Relaxed structures from a DFT study of interstitial Ru in HfO2 (P21/c)

They can include metastable forms and reference structures, such as a clean host or a free molecule. Learned potentials proposed many of the starting structures, and made any amorphous part.

A periodic cell (Hf48O96Ru, charge -1, net moment 1 μB), relaxed in HSE06:
145
Lattice="-4.2489 10.3633 -5.2169 4.2489 10.3633 5.2169 11.0918 -5.1816 -5.2374" pbc="T T T"
Hf 7.736 5.392 -8.917
O 6.156 6.521 -7.958
O 6.63 3.835 -7.728
O 6.653 9.025 -7.726
O 8.474 0.858 -7.049
O 8.41 5.998 -6.992
O 3.369 6.065 -7.028
O 8.489 11.221 -7.039
Hf 5.079 4.972 -6.752
Hf 5.091 10.152 -6.764
Hf 7.298 2.368 -6.324
Hf 2.185 7.579 -6.299
Hf 7.293 7.55 -6.306
O 9.027 -1.726 -6.046
O 9.004 3.42 -6.021
O 3.914 3.464 -6.03
O -1.222 8.649 -6.026
O 9.017 8.626 -6.034
O 3.902 8.667 -6.021
O 10.845 -3.924 -5.352
O 10.855 1.244 -5.358
O 0.598 11.605 -5.379
O 5.802 11.625 -5.374
O 10.847 11.614 -5.353
O 5.734 1.259 -5.346
O 0.619 6.435 -5.345
O 5.729 6.436 -5.338
O 10.812 6.407 -5.286
O 6.221 3.925 -5.115
O 1.078 9.111 -5.108
O 6.209 9.114 -5.115
O 3.163 11.818 -4.577
O 8.048 1.709 -4.441
O 2.927 6.899 -4.423
O 8.023 6.923 -4.397
O -2.179 12.048 -4.419
O 8.054 12.103 -4.427
Hf 9.769 -2.38 -4.152
Hf 4.756 13.16 -4.194
Hf 4.658 2.81 -4.138
Hf 9.761 2.796 -4.145
Hf -0.467 7.992 -4.133
Hf 4.63 8.01 -4.131
Hf 9.761 7.98 -4.138
Hf -0.415 13.113 -4.121
Hf 9.765 13.177 -4.147
Hf 6.878 0.221 -3.715
Hf 12.007 0.196 -3.718
Hf 1.754 5.392 -3.706
Hf 6.862 5.393 -3.699
Hf 11.975 5.394 -3.704
Hf 6.886 10.582 -3.712
Hf 11.986 10.572 -3.725
Hf 6.865 15.776 -3.698
Hf 1.699 10.633 -3.625
O 3.708 14.969 -3.569
Ru 2.269 13.295 -3.49
O 8.596 -0.881 -3.43
O 3.48 4.314 -3.418
O 8.598 4.326 -3.432
O -1.684 9.442 -3.386
O 3.448 9.461 -3.369
O 8.604 9.511 -3.439
O 8.591 14.691 -3.435
O 10.439 1.327 -2.753
O 5.317 1.34 -2.735
O 0.188 6.502 -2.735
O 5.299 6.524 -2.732
O 10.411 6.518 -2.709
O 5.329 11.688 -2.731
O 10.423 11.694 -2.748
O 5.333 16.934 -2.711
O -0.039 11.61 -2.632
O 5.797 -1.309 -2.507
O 0.674 3.843 -2.503
O 5.793 3.844 -2.509
O 10.9 3.846 -2.521
O 0.636 9 -2.489
O 5.801 9.037 -2.517
O 10.904 9.024 -2.516
O 0.686 14.248 -2.473
O 5.821 14.208 -2.499
O 7.649 0.891 -1.884
O 2.497 0.871 -1.819
O 2.49 6.039 -1.809
O 7.598 6.04 -1.79
O 12.722 6.042 -1.814
O 7.63 11.24 -1.82
O 2.501 16.43 -1.821
O 2.424 11.09 -1.674
Hf 4.216 -0.221 -1.532
Hf -0.893 4.962 -1.531
Hf 4.215 4.97 -1.532
Hf 9.331 4.972 -1.529
Hf -0.923 10.124 -1.491
Hf 4.206 10.136 -1.527
Hf 9.344 10.157 -1.548
Hf -0.898 15.314 -1.528
Hf 4.228 15.348 -1.549
Hf 6.458 2.341 -1.086
Hf 1.341 2.375 -1.078
Hf 11.584 2.383 -1.127
Hf 1.322 7.552 -1.091
Hf 6.445 7.59 -1.118
Hf 11.553 7.556 -1.099
Hf 1.287 12.695 -1.072
Hf 6.442 12.739 -1.097
Hf 1.312 17.929 -1.082
O 8.192 3.431 -0.847
O 3.052 3.456 -0.802
O 13.302 3.452 -0.838
O 3.058 8.597 -0.804
O 8.183 8.649 -0.844
O 3.04 13.828 -0.825
O 4.878 6.481 -0.132
O 9.977 6.454 -0.112
O 4.869 11.634 -0.124
O 0.245 3.917 0.113
O 5.348 4.003 0.086
O 10.53 3.954 0.065
O 0.239 9.088 0.122
O 5.348 9.133 0.093
O 10.481 9.114 0.089
O 0.225 14.277 0.118
O 5.357 14.292 0.099
O 0.243 19.473 0.114
O 2.068 6.898 0.812
O 12.293 6.908 0.787
O 7.159 7.037 0.794
O 2.057 12.095 0.828
O 7.183 12.095 0.795
O 2.067 17.251 0.787
Hf 3.778 8.002 1.077
Hf 8.923 8.016 1.071
Hf 3.783 13.17 1.068
Hf 6.031 5.53 1.484
Hf 6.008 10.591 1.512
O 2.622 4.291 1.815
O 2.612 9.505 1.798
O 7.743 9.526 1.777
O 2.615 14.678 1.795
O 4.433 6.547 2.494
O 4.438 11.703 2.489
O 4.928 9.045 2.712
Hf 3.365 10.161 3.689
